Relaxed structures from a DFT study of Ge on Mo's site in free-standing monolayer 2H-MoTe2

They can include metastable forms and reference structures, such as a clean host or a free molecule. Learned potentials proposed many of the starting structures, and made any amorphous part.

A slab (GeMo35Te72, net moment 2 μB), relaxed in rev-vdW-DF2:
108
Lattice="21.2289 0 0 -10.6145 18.3848 0 0 0 20" pbc="T T F"
Te 0.087 2.358 7.994
Te 8.615 17.132 7.995
Te 17.666 2.058 8.105
Te 10.604 2.04 8.239
Te 14.129 2.039 8.202
Te 12.378 5.11 8.23
Te 15.912 5.13 8.202
Te -1.784 5.189 8.155
Te 1.818 5.227 8.164
Te -3.549 8.202 8.221
Te -0.004 8.213 8.227
Te 3.549 8.2 8.232
Te 7.083 8.167 8.245
Te 14.15 8.181 8.239
Te 1.753 11.245 8.233
Te 5.287 11.211 8.232
Te -1.781 11.255 8.244
Te 6.997 14.197 8.163
Te -0.024 14.3 8.244
Te 3.5 14.282 8.227
Te 5.229 17.335 8.155
Te 1.737 17.357 8.221
Te 3.565 1.996 8.298
Te 7.077 2.025 8.276
Te 5.319 5.104 8.255
Te 8.847 5.1 8.253
Te 10.621 8.173 8.254
Te -5.312 11.248 8.264
Te 8.854 11.226 8.255
Te 12.4 11.243 8.275
Te -7.064 14.325 8.282
Te -3.56 14.312 8.302
Te 10.669 14.299 8.298
Te -5.324 17.34 8.282
Te -1.783 17.361 8.263
Te -9.018 17.464 8.692
Ge 20.499 0.421 9.691
Mo 17.614 0.004 9.91
Mo 19.42 3.128 9.91
Mo 12.385 3.063 10.035
Mo 15.931 3.06 9.977
Mo 1.839 3.235 9.994
Mo -3.537 6.146 10.013
Mo 0.013 6.141 10.003
Mo 14.153 6.127 10.035
Mo 3.542 6.17 10.047
Mo -1.78 9.206 10.042
Mo 1.773 9.209 10.044
Mo 3.526 12.245 10.044
Mo 7.041 12.233 10.046
Mo 8.732 15.175 9.994
Mo 1.752 15.324 10.042
Mo 5.303 15.304 10.003
Mo 3.524 18.374 10.012
Mo 10.618 0.003 10.056
Mo 5.32 3.074 10.079
Mo 8.855 3.058 10.066
Mo 7.082 6.134 10.06
Mo 10.622 6.123 10.055
Mo 5.31 9.191 10.055
Mo 8.842 9.185 10.06
Mo 12.395 9.187 10.066
Mo 15.921 9.188 10.056
Mo -3.537 12.244 10.079
Mo 10.613 12.24 10.079
Mo -7.055 12.268 10.094
Mo -0.005 12.259 10.057
Mo -5.326 15.331 10.131
Mo -1.757 15.326 10.079
Mo -3.537 18.359 10.093
Mo -8.758 15.219 10.187
Mo -6.944 18.361 10.188
Te 17.727 2.022 11.749
Te 0.084 2.099 11.704
Te 8.838 17.264 11.704
Te 14.183 2.041 11.814
Te -1.763 5.081 11.797
Te 15.938 5.083 11.815
Te -0.008 8.171 11.834
Te 3.534 14.306 11.833
Te 5.333 17.371 11.797
Te 7.088 2.046 11.882
Te 10.636 2.045 11.866
Te 3.522 2.097 11.879
Te 5.307 5.132 11.868
Te 8.853 5.108 11.868
Te 12.398 5.098 11.854
Te 1.773 5.184 11.864
Te -3.533 8.155 11.852
Te 3.537 8.193 11.867
Te 7.077 8.171 11.873
Te 10.617 8.164 11.868
Te 14.161 8.151 11.866
Te -5.294 11.208 11.888
Te -1.76 11.226 11.876
Te 1.764 11.238 11.865
Te 5.288 11.225 11.867
Te 8.824 11.223 11.868
Te 12.387 11.223 11.883
Te -3.514 14.285 11.892
Te 0.013 14.296 11.875
Te 7.012 14.258 11.864
Te 10.561 14.286 11.878
Te -1.739 17.365 11.889
Te 1.785 17.367 11.852
Te -7.015 14.238 11.995
Te -8.703 17.282 12.006
Te -5.223 17.341 11.994

A slab (GeMo35Te72, charge -1, net moment 1 μB), relaxed in rev-vdW-DF2:
108
Lattice="21.2289 0 0 -10.6145 18.3848 0 0 0 20" pbc="T T F"
Te 0.095 2.319 7.984
Te 8.589 17.124 7.985
Te 17.68 2.043 8.103
Te -1.775 5.17 8.127
Te 1.821 5.211 8.15
Te 6.973 14.19 8.131
Te 5.207 17.324 8.13
Te 3.588 2.012 8.222
Te 7.087 2.023 8.248
Te 10.607 2.037 8.219
Te 14.132 2.034 8.179
Te 5.323 5.118 8.225
Te 8.853 5.105 8.22
Te 12.383 5.11 8.207
Te 15.92 5.121 8.182
Te -3.542 8.19 8.201
Te -0.001 8.203 8.203
Te 3.547 8.205 8.195
Te 7.085 8.178 8.22
Te 10.623 8.182 8.23
Te 14.152 8.183 8.215
Te -5.308 11.247 8.241
Te -1.781 11.248 8.218
Te 1.748 11.239 8.208
Te 5.281 11.21 8.208
Te 8.856 11.245 8.233
Te -0.027 14.293 8.221
Te 3.487 14.275 8.202
Te -1.78 17.353 8.23
Te 1.728 17.351 8.198
Te 12.396 11.257 8.25
Te -7.065 14.332 8.257
Te -3.554 14.307 8.273
Te 10.672 14.344 8.309
Te -5.311 17.344 8.272
Te -9.022 17.497 8.678
Ge 20.481 0.388 9.705
Mo -1.781 3.126 9.895
Mo 6.965 18.36 9.897
Mo 5.319 3.078 10.033
Mo 8.86 3.068 10.036
Mo 12.391 3.061 10.01
Mo 15.93 3.052 9.956
Mo 1.866 3.195 9.957
Mo -3.523 6.133 9.989
Mo 0.006 6.134 9.977
Mo 7.093 6.14 10.027
Mo 10.623 6.127 10.027
Mo 14.159 6.129 10.01
Mo 3.547 6.192 10.013
Mo -5.303 9.184 10.029
Mo -1.775 9.202 10.018
Mo 1.777 9.204 10.017
Mo 5.3 9.19 10.027
Mo 8.844 9.199 10.033
Mo 12.398 9.195 10.039
Mo 3.517 12.241 10.02
Mo 7.03 12.235 10.023
Mo -0.009 12.252 10.033
Mo 8.678 15.17 9.974
Mo 1.745 15.317 10.019
Mo 5.283 15.293 9.982
Mo -0.004 18.377 10.031
Mo 3.51 18.368 9.99
Mo 3.653 0.042 10.123
Mo -3.529 12.243 10.054
Mo -7.05 12.268 10.065
Mo 10.614 12.252 10.058
Mo -5.316 15.31 10.104
Mo -1.757 15.323 10.054
Mo -3.514 18.357 10.063
Mo -8.72 15.26 10.181
Te 17.736 2.012 11.719
Te 0.116 2.056 11.674
Te 8.782 17.245 11.695
Te 10.633 2.044 11.833
Te 14.182 2.035 11.791
Te 7.086 2.051 11.844
Te -1.751 5.07 11.782
Te 5.312 5.134 11.825
Te 8.855 5.112 11.84
Te 12.4 5.099 11.824
Te 15.944 5.078 11.788
Te 1.782 5.163 11.813
Te -3.528 8.147 11.824
Te -0.002 8.161 11.806
Te 3.536 8.192 11.846
Te 7.078 8.176 11.839
Te 10.619 8.171 11.836
Te 14.163 8.154 11.838
Te 1.76 11.23 11.839
Te 5.281 11.22 11.84
Te 8.824 11.237 11.843
Te 0.007 14.289 11.85
Te 3.52 14.296 11.812
Te 10.562 14.321 11.837
Te 1.774 17.361 11.829
Te 5.303 17.357 11.783
Te 3.546 2.109 11.851
Te -5.291 11.207 11.858
Te -1.761 11.219 11.852
Te 12.388 11.235 11.856
Te 6.987 14.247 11.854
Te -3.51 14.284 11.87
Te -5.257 17.355 11.932
Te -1.745 17.36 11.869
Te -7.001 14.234 11.972
Te -8.689 17.293 12.016

A slab (GeMo35Te72, charge -2), relaxed in rev-vdW-DF2:
108
Lattice="21.2289 0 0 -10.6145 18.3848 0 0 0 20" pbc="T T F"
Te 0.09 2.347 7.967
Te 8.626 17.133 7.97
Te 14.142 2.032 8.15
Te 17.698 2.037 8.093
Te 15.925 5.121 8.147
Te -1.776 5.195 8.092
Te 1.815 5.238 8.108
Te 6.988 14.195 8.112
Te 5.227 17.325 8.093
Te 3.551 1.987 8.226
Te 7.073 2.021 8.212
Te 10.605 2.035 8.182
Te 5.306 5.107 8.194
Te 8.844 5.1 8.188
Te 12.384 5.106 8.174
Te -3.543 8.202 8.164
Te -0.003 8.22 8.165
Te 3.543 8.212 8.161
Te 7.075 8.171 8.187
Te 10.619 8.175 8.187
Te 14.154 8.182 8.182
Te -5.302 11.249 8.192
Te 1.749 11.248 8.172
Te 5.275 11.211 8.162
Te 8.844 11.235 8.196
Te 12.4 11.248 8.213
Te -1.779 11.258 8.181
Te -7.066 14.321 8.233
Te -3.553 14.308 8.234
Te -0.024 14.297 8.182
Te 3.496 14.278 8.168
Te 10.668 14.313 8.224
Te -5.319 17.342 8.23
Te -1.778 17.351 8.194
Te 1.74 17.352 8.166
Te -9.062 17.487 8.689
Ge 20.492 0.426 9.719
Mo 15.934 3.058 9.926
Mo -1.775 3.172 9.874
Mo 1.841 3.247 9.93
Mo 0.004 6.159 9.945
Mo 8.728 15.165 9.933
Mo 5.284 15.304 9.948
Mo 6.977 18.335 9.876
Mo 5.308 3.07 10.003
Mo 8.854 3.06 9.999
Mo 12.389 3.056 9.974
Mo -3.527 6.149 9.955
Mo 7.079 6.133 9.992
Mo 10.62 6.125 9.989
Mo 14.163 6.125 9.973
Mo 3.537 6.202 9.981
Mo -5.3 9.197 9.992
Mo -1.775 9.214 9.981
Mo 1.774 9.216 9.982
Mo 5.295 9.201 9.99
Mo 8.843 9.186 9.993
Mo 12.389 9.186 9.999
Mo -3.531 12.243 10.015
Mo 3.521 12.24 9.983
Mo 7.011 12.22 9.983
Mo -7.036 12.253 10.022
Mo -0.007 12.261 9.996
Mo 10.61 12.253 10.005
Mo -1.754 15.319 10.015
Mo 1.747 15.315 9.983
Mo -3.517 18.351 10.022
Mo 0.001 18.377 9.993
Mo 3.526 18.363 9.957
Mo -8.784 15.226 10.112
Mo -5.304 15.321 10.067
Mo -6.962 18.371 10.111
Te 17.747 2.011 11.681
Te 0.1 2.124 11.662
Te 8.825 17.237 11.663
Te 7.076 2.042 11.807
Te 10.63 2.041 11.797
Te 14.187 2.034 11.755
Te 3.515 2.089 11.802
Te -1.755 5.106 11.758
Te 5.298 5.126 11.791
Te 8.848 5.107 11.799
Te 12.399 5.098 11.784
Te 15.947 5.082 11.755
Te 1.775 5.195 11.794
Te -3.53 8.162 11.787
Te -0.004 8.182 11.773
Te 3.533 8.203 11.809
Te 7.071 8.173 11.798
Te 10.615 8.167 11.8
Te 14.162 8.158 11.794
Te -5.291 11.215 11.827
Te -1.761 11.229 11.813
Te 1.76 11.24 11.803
Te 5.278 11.223 11.811
Te 8.824 11.231 11.792
Te 12.384 11.234 11.807
Te -3.513 14.284 11.832
Te 0.009 14.294 11.815
Te 3.527 14.297 11.775
Te 7.005 14.25 11.795
Te 10.562 14.292 11.809
Te -1.744 17.359 11.826
Te 1.78 17.361 11.79
Te 5.314 17.353 11.762
Te -7.031 14.256 11.907
Te -5.246 17.345 11.909
Te -8.672 17.263 12.033
